Relaxed structures from a DFT study of an O vacancy in amorphous Ga-Zn oxide (Ga:Zn = 1:5)

They can include metastable forms and reference structures, such as a clean host or a free molecule. Learned potentials proposed many of the starting structures, and made any amorphous part.

A periodic cell (Ga12O77Zn60, charge +2), relaxed in r2SCAN:
149
Lattice="12.2873 0 0 0 12.2873 0 0 0 12.2873" pbc="T T T"
Zn 11.405 5.818 0.099
O 7.26 8.645 0.111
Zn 11.165 0.557 0.209
Zn 8.096 0.928 0.396
O 0.993 6.245 0.427
O 9.828 6.995 0.432
O 5.034 10.967 0.393
Zn 2.213 12.051 0.547
Zn 3.85 9.629 0.742
O 3.613 1.112 0.909
O 9.721 1.778 0.919
O 4.105 6.024 1
O 0.003 8.873 1.089
O 1.543 3.335 1.219
Zn 8.763 5.428 1.172
Zn 2.367 5.125 1.326
O 10.654 4.596 1.526
Zn 5.564 4.762 1.538
Zn 9.207 10.452 1.453
O 7.684 11.701 1.548
Zn 1.434 7.626 1.707
O 10.702 11.66 1.802
O 7.115 5.967 1.925
Zn 10.709 7.966 1.879
Zn 12.23 10.596 1.859
Zn 4.784 12.128 1.862
Zn 7.257 8.014 1.956
O 2.961 8.675 2.024
Zn 2.891 2.33 2.237
Zn 12.159 3.452 2.279
O 1.455 11.545 2.438
Zn 4.237 7.227 2.63
O 9.042 8.85 2.561
Zn 10.055 1.006 2.747
O 5.63 8.594 2.736
O 4.327 3.623 2.801
O 5.745 0.931 3.144
O 2.33 6.22 3.087
Zn 2.409 10.032 3.339
Ga 7.297 12.192 3.355
O 11.707 1.745 3.484
O 4.06 11.079 3.523
O 11.134 7.069 3.574
Zn 10.564 5.226 3.712
O 6.882 3.719 3.776
Zn 0.933 0.511 3.89
O 8.567 1.054 3.94
Ga 5.479 2.608 3.882
O 0.29 4.462 3.856
Zn 6.916 5.67 3.916
O 2.539 1.639 4.011
Zn 3.554 4.999 4.086
Ga 5.273 9.754 4.079
Zn 0.71 6.444 4.185
O 5.055 6.187 4.263
Zn 9.418 8.036 4.293
O 6.861 10.695 4.361
O 1.394 8.879 4.497
Zn 8.26 2.887 4.735
O 9.948 3.772 4.711
O 8.492 6.386 4.691
Zn 3.841 0.329 4.786
Zn 1.486 3.224 4.777
Ga 11.068 2.455 5.172
O 4.503 8.878 5.543
O 5.011 1.98 5.622
O 2.924 4.164 5.728
Zn 0.525 10.064 5.678
O 0.955 12.05 5.746
Zn 4.953 6.974 6.024
Zn 2.476 8.311 6.043
O 0.301 2.52 6.106
O 0.583 6.384 6.114
O 8.976 8.762 6.124
Zn 7.594 10.207 6.064
O 10.273 1.069 6.253
Zn 8.154 6.809 6.544
O 4.213 11.636 6.483
O 11.218 10.623 6.584
O 8.118 2.883 6.702
Ga 11.739 0.111 6.843
Ga 3.884 2.938 6.774
Zn 11.213 6.27 6.818
O 7.489 12.014 6.932
Zn 5.684 0.511 7.025
Zn 1.936 5.357 7.036
O 3.23 6.864 7.113
Ga 8.627 1.156 7.155
O 6.388 6.599 7.278
O 1.776 9.75 7.261
Zn 4.665 9.89 7.261
Zn 2.397 11.773 7.275
Ga 10.166 9.391 7.4
O 2.789 1.671 7.568
O 9.559 5.79 7.594
O 6.592 9.462 7.637
Zn 0.968 2.381 7.881
Ga 8.933 3.984 7.977
O 11.279 8.04 7.998
O 4.436 3.958 8.18
Zn 5.908 5.084 8.444
O 12.164 0.803 8.527
O 1.291 4.209 8.532
O 10.502 3.316 8.603
Zn 0.573 9.101 8.622
Zn 6.101 7.95 8.83
O 9.431 10.271 8.816
Zn 7.534 10.605 8.788
O 5.478 0.968 8.896
O 8.534 1.308 8.995
Zn 3.231 7.399 8.996
O 4.335 9.019 9.034
O 7.553 4.289 9.2
Zn 3.6 1.13 9.339
Zn 10.401 6.898 9.327
O 2.528 11.768 9.289
Zn 3.023 4.076 9.534
Zn 10.483 1.646 9.585
Zn 11.884 4.246 9.571
Ga 6.996 0.773 9.895
O 8.744 7.508 10.016
Zn 0.738 12.091 10.035
O 5.965 6.44 10.074
O 1.657 8.296 10.052
Zn 3.126 10.096 10.08
O 12.074 10.315 10.1
O 3.083 5.88 10.257
Zn 7.851 5.861 10.392
O 11.706 6 10.409
Ga 10.264 10.764 10.376
O 7.292 11.338 10.496
O 2.972 2.481 10.677
Zn 1.319 6.502 10.795
O 10.242 0.221 10.854
O 11.736 3.02 11.114
Zn 7.099 3.5 11.056
Zn 4.683 5.876 11.425
O 6.761 1.651 11.52
Zn 0.709 9.334 11.559
Zn 1.241 2.479 11.709
O 8.615 4.516 11.73
Ga 8.885 8.246 11.686
O 0.723 0.556 11.88
O 9.779 9.833 11.892
O 2.378 10.331 11.884
Zn 4.506 2.321 11.954
O 5.435 4.008 11.976
Zn 6.738 10.465 12.113
Zn 10.171 3.373 12.195

A periodic cell (Ga12O77Zn60, charge +2), relaxed in HSE06:
149
Lattice="12.2873 0 0 0 12.2873 0 0 0 12.2873" pbc="T T T"
Zn 11.415 5.815 0.095
O 7.276 8.646 0.113
Zn 11.151 0.549 0.194
Zn 8.062 0.936 0.429
O 0.997 6.255 0.427
O 9.842 6.995 0.442
O 5.049 10.948 0.415
Zn 2.211 12.052 0.543
Zn 3.846 9.619 0.73
O 3.625 1.102 0.908
O 9.708 1.767 0.91
O 4.106 6.025 1.006
O 0.009 8.877 1.099
O 1.57 3.327 1.216
Zn 8.758 5.439 1.151
Zn 2.361 5.134 1.331
O 10.666 4.584 1.525
Zn 5.559 4.765 1.538
Zn 9.194 10.455 1.459
O 7.686 11.715 1.579
Zn 1.438 7.63 1.72
O 10.699 11.656 1.793
O 7.116 5.964 1.926
Zn 10.714 7.969 1.891
Zn 12.224 10.598 1.868
Zn 4.798 12.125 1.866
Zn 7.257 8.018 1.957
O 2.97 8.674 2.026
Zn 2.914 2.321 2.237
Zn 12.187 3.414 2.26
O 1.454 11.537 2.437
Zn 4.241 7.23 2.633
O 9.052 8.851 2.564
Zn 10.047 0.994 2.738
O 4.329 3.622 2.812
O 5.64 8.587 2.757
O 2.311 6.221 3.087
O 5.747 0.935 3.159
Zn 2.419 10.033 3.334
Ga 7.298 12.204 3.377
O 11.7 1.73 3.477
O 4.07 11.077 3.526
Zn 10.62 5.174 3.636
O 11.126 7.044 3.571
O 6.878 3.719 3.786
O 0.309 4.427 3.833
Zn 0.937 0.505 3.888
O 8.569 1.068 3.945
Ga 5.481 2.612 3.889
Zn 6.896 5.671 3.914
O 2.542 1.627 4.005
Zn 3.542 5.003 4.082
Ga 5.28 9.757 4.08
Zn 0.699 6.414 4.197
O 5.035 6.189 4.269
Zn 9.411 8.01 4.292
O 6.858 10.705 4.37
O 1.397 8.899 4.504
Zn 8.271 2.914 4.738
O 9.964 3.784 4.711
O 8.43 6.418 4.719
Zn 3.855 0.328 4.787
Zn 1.484 3.195 4.79
Ga 11.06 2.446 5.155
O 4.511 8.888 5.546
O 5.012 1.992 5.625
O 2.914 4.159 5.721
Zn 0.524 10.07 5.693
O 0.953 12.049 5.745
Zn 4.94 6.977 6.028
Zn 2.494 8.343 6.04
O 0.285 2.487 6.097
O 0.552 6.342 6.109
O 8.988 8.774 6.125
Zn 7.6 10.205 6.062
O 10.267 1.07 6.248
O 4.215 11.643 6.493
Zn 8.135 6.828 6.565
O 11.216 10.636 6.587
O 8.13 2.89 6.707
Ga 11.739 0.123 6.829
Ga 3.882 2.948 6.769
Zn 11.184 6.266 6.812
O 7.491 12.021 6.935
Zn 5.681 0.522 7.033
Zn 1.927 5.358 7.029
Ga 8.625 1.163 7.148
O 3.209 6.874 7.108
O 6.367 6.613 7.293
O 1.771 9.753 7.271
Zn 4.689 9.897 7.261
Zn 2.396 11.769 7.275
Ga 10.174 9.396 7.394
O 2.793 1.683 7.559
O 9.54 5.791 7.607
O 6.604 9.473 7.647
Zn 0.97 2.383 7.865
Ga 8.926 3.989 7.988
O 11.278 8.041 7.989
O 4.433 3.969 8.166
O 12.165 0.803 8.512
O 1.282 4.204 8.53
Zn 5.904 5.094 8.452
O 10.488 3.325 8.621
Zn 0.569 9.093 8.628
Zn 6.092 7.961 8.836
O 9.445 10.255 8.822
Zn 7.566 10.646 8.758
O 5.479 0.983 8.9
O 8.528 1.296 8.987
Zn 3.224 7.402 8.991
O 4.334 9.019 9.033
O 7.544 4.29 9.205
Zn 3.595 1.134 9.324
Zn 10.412 6.907 9.329
O 2.519 11.777 9.286
Zn 3.019 4.075 9.517
Zn 10.479 1.631 9.554
Zn 11.883 4.237 9.586
Ga 6.992 0.782 9.896
O 8.766 7.5 10.042
Zn 0.723 12.091 10.031
O 5.965 6.447 10.085
O 1.658 8.291 10.053
Zn 3.118 10.105 10.061
O 12.081 10.304 10.108
O 3.084 5.876 10.251
Zn 7.846 5.868 10.384
O 11.712 5.999 10.405
Ga 10.276 10.75 10.375
O 7.269 11.344 10.476
O 2.975 2.482 10.669
O 10.276 0.208 10.822
Zn 1.325 6.499 10.796
O 11.744 3.04 11.144
Zn 7.092 3.508 11.062
Zn 4.675 5.869 11.425
O 6.765 1.657 11.517
Zn 0.725 9.333 11.564
Zn 1.246 2.472 11.712
O 8.612 4.516 11.728
Ga 8.9 8.245 11.7
O 0.721 0.553 11.88
Zn 4.498 2.322 11.944
O 9.773 9.839 11.892
O 2.392 10.329 11.878
O 5.43 4.006 11.983
Zn 6.722 10.444 12.069
Zn 10.158 3.364 12.203

A periodic cell (Ga12O77Zn60, charge +2), relaxed in r2SCAN:
149
Lattice="12.2873 0 0 0 12.2873 0 0 0 12.2873" pbc="T T T"
Zn 11.379 5.821 0.041
O 7.224 8.627 0.139
Zn 8.402 0.776 0.246
Zn 11.242 0.492 0.349
O 0.973 6.228 0.339
O 9.806 6.953 0.424
O 5.025 10.964 0.381
Zn 2.196 12.021 0.507
Zn 3.846 9.623 0.708
O 3.577 1.093 0.879
O 9.861 1.78 0.993
O 1.604 3.336 1.031
O 4.099 6.001 0.976
O 12.279 8.804 1.075
Zn 2.353 5.123 1.25
Zn 8.772 5.379 1.184
O 10.691 4.564 1.465
Zn 5.546 4.73 1.508
Zn 9.246 10.391 1.508
O 7.74 11.652 1.481
Zn 1.445 7.589 1.65
Zn 4.788 12.143 1.834
O 7.107 5.899 1.919
Zn 10.703 7.888 1.89
Zn 12.232 10.509 1.891
O 10.721 11.586 1.9
Zn 7.256 7.955 1.974
O 2.981 8.63 1.972
Zn 12.222 3.35 2.138
Zn 2.854 2.325 2.209
O 1.515 11.427 2.354
Zn 4.227 7.186 2.638
O 9.043 8.777 2.562
O 4.348 3.58 2.768
O 5.641 8.525 2.776
Zn 10.236 1.057 2.892
O 2.306 6.224 3.032
O 5.791 0.908 3.105
O 12.013 1.666 3.064
Zn 2.454 9.964 3.312
Ga 7.359 12.188 3.267
O 4.082 11.048 3.507
O 11.084 6.968 3.579
O 0.385 4.424 3.708
Zn 10.767 5.035 3.666
Zn 0.993 0.425 3.78
Ga 5.525 2.583 3.846
O 6.957 3.663 3.792
O 8.643 1.008 3.913
Zn 6.856 5.606 3.922
O 2.574 1.597 3.975
Zn 3.442 4.907 4.039
Ga 5.312 9.745 4.065
Zn 0.709 6.45 4.159
O 4.965 6.081 4.252
Zn 9.395 7.961 4.299
O 6.889 10.717 4.331
O 1.372 8.858 4.476
Zn 8.39 2.822 4.683
Zn 1.261 3.024 4.708
Zn 3.868 0.302 4.757
O 8.252 6.519 4.775
O 10.036 3.827 4.926
O 4.508 8.853 5.52
O 5.018 1.969 5.586
O 2.755 4.056 5.647
Zn 0.503 10.068 5.647
O 1.014 12.022 5.672
Zn 4.887 6.911 5.983
Zn 2.503 8.356 6.003
Zn 7.612 10.262 6.044
O 0.408 6.243 6.053
O 9.002 8.84 6.115
O 0.239 2.3 6.181
Ga 10.825 2.905 6.261
O 10.198 1.114 6.411
O 4.254 11.609 6.468
Zn 7.995 7.014 6.596
O 11.242 10.717 6.565
Ga 11.802 0.232 6.734
Ga 3.841 2.936 6.674
O 8.077 2.869 6.681
Zn 11.039 6.362 6.755
Zn 1.846 5.319 6.933
Zn 5.655 0.548 7.043
O 3.125 6.834 7.04
O 7.45 12.007 7.021
O 1.755 9.743 7.239
Zn 4.722 9.864 7.225
Zn 2.428 11.715 7.229
Ga 8.559 1.152 7.254
O 6.257 6.599 7.314
Ga 10.178 9.498 7.385
O 2.859 1.607 7.525
O 9.392 5.922 7.599
O 6.627 9.404 7.616
Zn 1.102 2.303 7.933
Ga 8.768 4.116 7.893
O 11.24 8.086 7.97
O 10.525 3.469 8.064
O 4.379 3.972 8.079
O 12.145 0.816 8.546
O 1.261 4.174 8.468
Zn 5.84 5.073 8.476
Zn 0.541 9.116 8.601
O 9.436 10.318 8.835
Zn 7.515 10.541 8.807
O 5.543 1.013 8.926
Zn 3.166 7.381 8.916
Zn 6.05 7.929 8.858
O 4.306 8.984 8.982
O 8.621 1.379 9.079
O 7.508 4.283 9.212
Zn 3.655 1.1 9.316
Zn 10.344 6.956 9.304
O 2.556 11.75 9.251
Zn 11.812 4.243 9.386
Zn 3.006 4.081 9.461
Zn 10.535 1.532 9.667
Ga 7.05 0.761 9.945
O 8.691 7.508 10.036
O 1.61 8.272 10.007
Zn 3.126 10.065 10.047
Zn 0.77 12.048 9.993
O 5.941 6.415 10.099
O 12.047 10.327 10.114
O 3.057 5.871 10.199
O 11.643 5.943 10.321
Zn 7.819 5.846 10.424
Ga 10.233 10.746 10.436
O 7.279 11.299 10.494
O 2.897 2.468 10.575
Zn 1.269 6.467 10.708
O 11.566 2.913 10.832
O 10.095 0.169 11.059
Zn 7.098 3.448 11.123
Zn 4.636 5.87 11.408
Zn 0.693 9.302 11.548
O 6.955 1.607 11.569
Zn 1.143 2.461 11.578
O 8.615 4.501 11.717
Ga 8.843 8.219 11.716
O 0.71 0.55 11.822
O 2.368 10.3 11.832
O 5.383 3.96 11.934
O 9.791 9.767 11.926
Zn 4.324 2.386 11.958
Zn 10.157 3.323 12.177
Zn 6.767 10.484 12.178

A periodic cell (Ga12O77Zn60, charge +2), relaxed in HSE06:
149
Lattice="12.2873 0 0 0 12.2873 0 0 0 12.2873" pbc="T T T"
Zn 11.392 5.816 0.041
O 7.251 8.629 0.137
Zn 11.162 0.482 0.276
O 0.979 6.247 0.346
O 9.824 6.957 0.431
O 5.033 10.948 0.404
Zn 8.136 0.917 0.469
Zn 2.194 12.028 0.508
Zn 3.838 9.611 0.689
O 3.597 1.085 0.884
O 9.76 1.757 0.943
O 1.629 3.344 1.035
O 4.104 6.019 0.979
O 12.285 8.818 1.081
Zn 8.776 5.382 1.16
Zn 2.356 5.14 1.255
O 10.693 4.537 1.442
Zn 5.543 4.745 1.503
Zn 9.222 10.41 1.481
O 7.696 11.651 1.547
Zn 1.453 7.605 1.663
O 7.118 5.899 1.92
Zn 10.712 7.898 1.897
Zn 12.225 10.535 1.873
O 10.705 11.592 1.853
Zn 4.79 12.132 1.853
Zn 7.256 7.959 1.97
O 2.995 8.636 1.981
Zn 12.243 3.347 2.125
Zn 2.881 2.326 2.202
O 1.511 11.427 2.358
Zn 4.237 7.194 2.642
O 9.052 8.794 2.553
Zn 10.224 1.037 2.848
O 4.363 3.583 2.777
O 5.657 8.528 2.803
O 11.991 1.661 3.025
O 2.303 6.224 3.037
O 5.809 0.919 3.105
Zn 2.456 9.973 3.307
Ga 7.349 12.181 3.337
O 4.089 11.056 3.524
O 11.079 6.954 3.575
O 0.386 4.415 3.694
Zn 10.775 5.015 3.667
Zn 0.981 0.446 3.763
O 6.965 3.654 3.805
O 8.651 1.01 3.915
Ga 5.532 2.584 3.852
Zn 6.862 5.599 3.917
O 2.564 1.604 3.969
Zn 3.455 4.916 4.036
Ga 5.306 9.747 4.077
Zn 0.702 6.431 4.161
O 4.973 6.085 4.257
Zn 9.381 7.956 4.281
O 6.872 10.719 4.378
O 1.378 8.866 4.475
Zn 8.402 2.825 4.697
Zn 1.266 3.036 4.715
Zn 3.849 0.311 4.774
O 8.26 6.508 4.772
O 10.042 3.833 4.955
O 4.508 8.858 5.529
O 5.021 1.971 5.585
O 2.77 4.056 5.643
Zn 0.511 10.075 5.644
O 1 12.027 5.662
O 0.409 6.206 6.048
Zn 4.886 6.918 5.986
Zn 2.509 8.363 5.999
O 9 8.829 6.109
Zn 7.609 10.25 6.076
O 0.223 2.303 6.16
Ga 10.814 2.891 6.28
O 10.187 1.108 6.45
O 11.23 10.709 6.542
O 4.241 11.611 6.482
Zn 8.011 6.985 6.591
Ga 11.792 0.217 6.727
Ga 3.853 2.942 6.67
O 8.091 2.872 6.696
Zn 11.045 6.362 6.75
Zn 1.858 5.314 6.931
O 3.124 6.837 7.04
O 7.452 12.014 7.044
Zn 5.644 0.539 7.062
O 1.75 9.738 7.234
Zn 4.723 9.866 7.234
Zn 2.412 11.709 7.237
Ga 8.547 1.162 7.289
O 6.265 6.614 7.31
Ga 10.186 9.48 7.363
O 2.874 1.615 7.514
O 9.407 5.897 7.608
O 6.623 9.428 7.645
Zn 1.112 2.296 7.893
Ga 8.776 4.106 7.915
O 11.244 8.072 7.948
O 10.524 3.439 8.097
O 4.392 3.976 8.069
O 12.177 0.809 8.507
O 1.271 4.157 8.464
Zn 5.841 5.093 8.469
Zn 0.551 9.092 8.597
O 9.444 10.274 8.819
Zn 7.542 10.579 8.808
O 5.533 0.997 8.943
Zn 3.171 7.374 8.918
Zn 6.046 7.94 8.855
O 4.301 8.982 8.988
O 8.58 1.419 9.108
O 7.501 4.296 9.21
Zn 3.638 1.089 9.31
Zn 10.361 6.952 9.301
O 2.526 11.753 9.252
Zn 11.84 4.236 9.403
Zn 3.017 4.061 9.454
Zn 10.56 1.571 9.602
Ga 7.034 0.769 9.97
O 1.625 8.254 10.003
Zn 3.107 10.072 10.03
Zn 0.729 12.049 10.007
O 5.94 6.427 10.097
O 8.724 7.5 10.056
O 12.074 10.278 10.093
O 3.061 5.852 10.194
O 11.657 5.941 10.32
Zn 7.815 5.862 10.419
Ga 10.269 10.718 10.395
O 7.285 11.318 10.502
O 2.926 2.458 10.583
Zn 1.285 6.459 10.718
O 10.258 0.154 10.895
O 11.585 2.924 10.851
Zn 7.072 3.474 11.096
Zn 4.631 5.863 11.404
Zn 0.71 9.291 11.546
O 6.82 1.635 11.58
Zn 1.169 2.444 11.595
O 8.599 4.493 11.708
Ga 8.87 8.225 11.724
O 0.705 0.548 11.84
O 2.376 10.298 11.83
Zn 4.383 2.348 11.94
O 5.377 3.98 11.939
O 9.787 9.788 11.903
Zn 6.751 10.464 12.15
Zn 10.144 3.309 12.161

A periodic cell (Ga12O77Zn60, charge +2), relaxed in r2SCAN:
149
Lattice="12.2873 0 0 0 12.2873 0 0 0 12.2873" pbc="T T T"
O 7.227 8.633 0.156
Zn 8.391 0.773 0.257
O 0.987 6.223 0.302
Zn 11.234 0.498 0.364
O 9.812 6.941 0.431
O 5.046 10.998 0.372
Zn 2.193 12.026 0.507
Zn 3.87 9.654 0.681
O 3.566 1.094 0.893
O 9.847 1.779 0.987
O 1.599 3.315 1.009
O 4.052 5.978 1.015
O 12.281 8.8 1.063
Zn 8.832 5.329 1.233
O 10.738 4.524 1.331
Zn 2.28 5.107 1.321
Zn 5.531 4.732 1.534
Zn 1.492 7.605 1.542
Zn 9.218 10.375 1.526
O 7.73 11.665 1.51
Zn 4.809 12.171 1.829
O 7.131 5.871 1.919
Zn 10.714 7.855 1.894
O 3.003 8.652 1.935
Zn 12.206 10.51 1.869
O 10.692 11.571 1.899
Zn 7.265 7.914 1.976
Zn 12.143 3.327 2.108
Zn 2.825 2.337 2.219
O 1.504 11.398 2.346
Zn 4.212 7.186 2.65
O 9.048 8.748 2.561
O 4.322 3.588 2.798
O 5.656 8.491 2.796
Zn 10.216 1.044 2.89
O 12.005 1.607 2.997
O 2.26 6.346 3.066
O 5.767 0.914 3.155
Zn 2.478 9.969 3.273
Ga 7.358 12.22 3.292
O 4.109 11.022 3.501
O 0.628 4.286 3.594
O 11.148 7.053 3.632
Zn 0.992 0.413 3.756
O 6.957 3.681 3.805
O 8.635 1.058 3.924
Ga 5.517 2.612 3.873
Zn 6.82 5.624 3.924
O 2.602 1.541 3.97
Zn 3.321 4.928 4.021
Zn 11.258 5.13 4.074
Ga 5.349 9.733 4.061
Zn 0.808 6.992 4.225
O 4.907 6.054 4.259
Zn 9.38 7.945 4.304
O 6.91 10.725 4.337
O 1.423 8.891 4.535
Zn 3.923 0.289 4.737
Zn 1.316 2.931 4.739
Zn 8.457 2.919 4.653
O 8.155 6.593 4.809
O 10.132 3.881 4.957
O 4.566 8.856 5.547
O 5.03 1.988 5.613
O 2.757 4.049 5.669
Zn 0.517 10.113 5.681
O 1.028 12.039 5.664
O 0.24 6.037 5.871
Zn 4.856 6.867 5.988
Zn 7.644 10.281 6.05
Zn 2.64 8.508 6.086
O 9.02 8.856 6.122
O 0.239 2.284 6.208
Ga 10.825 2.908 6.31
O 10.201 1.121 6.419
O 4.276 11.613 6.471
Zn 7.938 7.068 6.634
O 11.247 10.745 6.575
Ga 11.82 0.265 6.734
O 8.115 2.902 6.659
Ga 3.852 2.952 6.695
Zn 10.987 6.401 6.768
Zn 1.767 5.324 6.856
Zn 5.666 0.575 7.042
O 3.039 6.843 7.014
O 7.454 12.018 7.015
Ga 8.553 1.173 7.239
Zn 4.808 9.903 7.245
Zn 2.453 11.774 7.235
O 6.202 6.608 7.348
O 1.754 9.799 7.266
Ga 10.194 9.512 7.385
O 2.862 1.615 7.536
O 9.346 5.958 7.622
O 6.676 9.386 7.639
Ga 8.752 4.142 7.907
O 11.261 8.083 7.947
Zn 1.111 2.319 7.962
O 10.511 3.5 8.084
O 4.385 3.968 8.109
O 1.247 4.208 8.443
Zn 5.831 5.08 8.523
O 12.155 0.824 8.553
Zn 0.541 9.136 8.617
Zn 7.544 10.532 8.83
O 5.55 1.01 8.928
Zn 3.171 7.372 8.896
Zn 6.048 7.926 8.901
O 9.458 10.301 8.851
O 4.309 8.983 8.961
O 8.62 1.383 9.066
O 7.496 4.287 9.229
Zn 3.669 1.114 9.333
Zn 10.319 6.976 9.303
O 2.567 11.766 9.26
Zn 11.809 4.259 9.384
Zn 2.983 4.097 9.451
Zn 10.53 1.524 9.662
Ga 7.058 0.768 9.947
O 1.627 8.287 9.998
Zn 3.122 10.066 10.025
Zn 0.777 12.058 9.999
O 5.932 6.418 10.148
O 8.673 7.512 10.053
O 12.053 10.331 10.118
O 3.065 5.883 10.188
O 11.647 5.974 10.287
Zn 7.81 5.843 10.468
Ga 10.24 10.745 10.456
O 7.296 11.306 10.502
O 2.87 2.478 10.56
Zn 1.275 6.474 10.679
O 11.566 2.902 10.795
O 10.099 0.17 11.06
Zn 7.07 3.449 11.159
Zn 4.606 5.864 11.444
Zn 0.703 9.313 11.546
O 6.958 1.603 11.572
Zn 1.119 2.462 11.576
O 8.586 4.497 11.734
Ga 8.845 8.212 11.739
O 0.701 0.544 11.829
O 2.378 10.31 11.82
O 9.787 9.766 11.939
Zn 4.258 2.416 11.976
O 5.353 3.96 11.957
Zn 10.144 3.304 12.128
Zn 6.782 10.488 12.184
Zn 11.387 5.811 12.285

A periodic cell (Ga12O77Zn60, charge +2), relaxed in HSE06:
149
Lattice="12.2873 0 0 0 12.2873 0 0 0 12.2873" pbc="T T T"
O 7.253 8.636 0.156
Zn 11.157 0.484 0.287
O 0.994 6.24 0.306
O 9.831 6.947 0.442
O 5.055 10.976 0.398
Zn 8.138 0.912 0.473
Zn 2.193 12.031 0.506
Zn 3.864 9.638 0.665
O 3.588 1.084 0.897
O 9.757 1.755 0.936
O 1.622 3.321 1.016
O 4.06 5.996 1.014
O 0.003 8.812 1.069
Zn 8.837 5.33 1.209
O 10.739 4.498 1.3
Zn 2.288 5.12 1.315
Zn 5.53 4.746 1.527
Zn 9.195 10.397 1.503
Zn 1.498 7.612 1.558
O 7.687 11.667 1.577
Zn 4.811 12.156 1.85
O 7.141 5.872 1.92
Zn 10.721 7.871 1.905
O 3.013 8.655 1.946
Zn 12.201 10.533 1.85
O 10.68 11.578 1.855
Zn 7.264 7.92 1.972
Zn 12.164 3.334 2.102
Zn 2.853 2.335 2.212
O 1.499 11.396 2.351
O 9.055 8.77 2.553
Zn 4.22 7.191 2.653
Zn 10.209 1.028 2.847
O 4.337 3.59 2.805
O 5.669 8.491 2.824
O 11.985 1.616 2.983
O 2.26 6.342 3.068
O 5.778 0.92 3.165
Zn 2.476 9.972 3.269
Ga 7.349 12.214 3.364
O 4.11 11.026 3.519
O 0.611 4.297 3.594
O 11.145 7.05 3.636
Zn 0.982 0.431 3.738
O 6.965 3.672 3.815
O 8.646 1.059 3.924
Ga 5.523 2.614 3.88
Zn 6.832 5.617 3.919
O 2.592 1.549 3.965
Zn 3.34 4.936 4.022
Zn 11.246 5.123 4.09
Ga 5.34 9.735 4.074
Zn 0.803 6.982 4.23
O 4.92 6.057 4.265
Zn 9.369 7.95 4.289
O 6.891 10.725 4.384
O 1.423 8.885 4.534
Zn 1.312 2.948 4.734
Zn 8.461 2.915 4.673
Zn 3.906 0.297 4.751
O 8.18 6.573 4.802
O 10.126 3.888 5
O 5.034 1.992 5.614
O 4.56 8.862 5.557
O 2.766 4.048 5.662
Zn 0.526 10.116 5.678
O 1.015 12.039 5.653
O 0.244 6.025 5.873
Zn 4.858 6.878 5.99
Zn 2.637 8.504 6.081
O 9.017 8.843 6.118
Zn 7.636 10.264 6.081
O 0.223 2.28 6.183
Ga 10.816 2.893 6.328
O 10.189 1.115 6.459
O 11.234 10.735 6.547
O 4.265 11.617 6.482
Zn 7.961 7.027 6.624
Ga 11.812 0.25 6.721
O 8.12 2.901 6.679
Ga 3.86 2.958 6.689
Zn 10.997 6.407 6.769
Zn 1.776 5.319 6.852
O 3.04 6.843 7.013
O 7.456 12.024 7.041
Zn 5.654 0.57 7.061
Zn 2.439 11.77 7.241
Ga 8.541 1.181 7.276
O 6.215 6.623 7.341
O 1.751 9.791 7.259
Zn 4.803 9.905 7.253
Ga 10.2 9.499 7.363
O 2.876 1.621 7.525
O 9.366 5.93 7.634
O 6.669 9.415 7.667
Zn 1.119 2.311 7.919
Ga 8.76 4.128 7.928
O 11.264 8.074 7.931
O 10.509 3.463 8.116
O 4.397 3.974 8.095
O 1.255 4.191 8.434
O 12.188 0.814 8.511
Zn 5.832 5.1 8.513
Zn 0.552 9.112 8.612
O 9.465 10.261 8.834
Zn 7.57 10.587 8.82
O 5.539 0.997 8.946
Zn 3.175 7.364 8.898
Zn 6.048 7.94 8.894
O 4.303 8.98 8.965
O 8.58 1.423 9.096
O 7.49 4.3 9.226
Zn 3.651 1.102 9.326
Zn 10.336 6.972 9.303
O 2.538 11.767 9.259
Zn 2.994 4.076 9.441
Zn 11.834 4.25 9.397
Zn 10.557 1.562 9.596
Ga 7.042 0.779 9.974
O 1.642 8.268 9.993
Zn 3.104 10.072 10.009
Zn 0.736 12.058 10.01
O 5.932 6.432 10.142
O 8.707 7.505 10.076
O 12.078 10.283 10.098
O 3.069 5.863 10.181
O 11.662 5.968 10.285
Ga 10.272 10.717 10.415
Zn 7.807 5.859 10.462
O 7.3 11.327 10.508
O 2.899 2.47 10.568
Zn 1.289 6.465 10.687
O 11.588 2.909 10.807
O 10.258 0.154 10.898
Zn 7.049 3.477 11.129
Zn 4.603 5.857 11.435
Zn 0.721 9.301 11.543
O 6.83 1.633 11.586
Zn 1.144 2.444 11.593
O 8.575 4.492 11.723
Ga 8.874 8.217 11.749
O 0.699 0.539 11.845
O 2.388 10.305 11.818
O 9.783 9.788 11.918
Zn 4.314 2.381 11.958
O 5.349 3.979 11.961
Zn 10.136 3.291 12.108
Zn 6.767 10.468 12.151
Zn 11.4 5.806 12.285
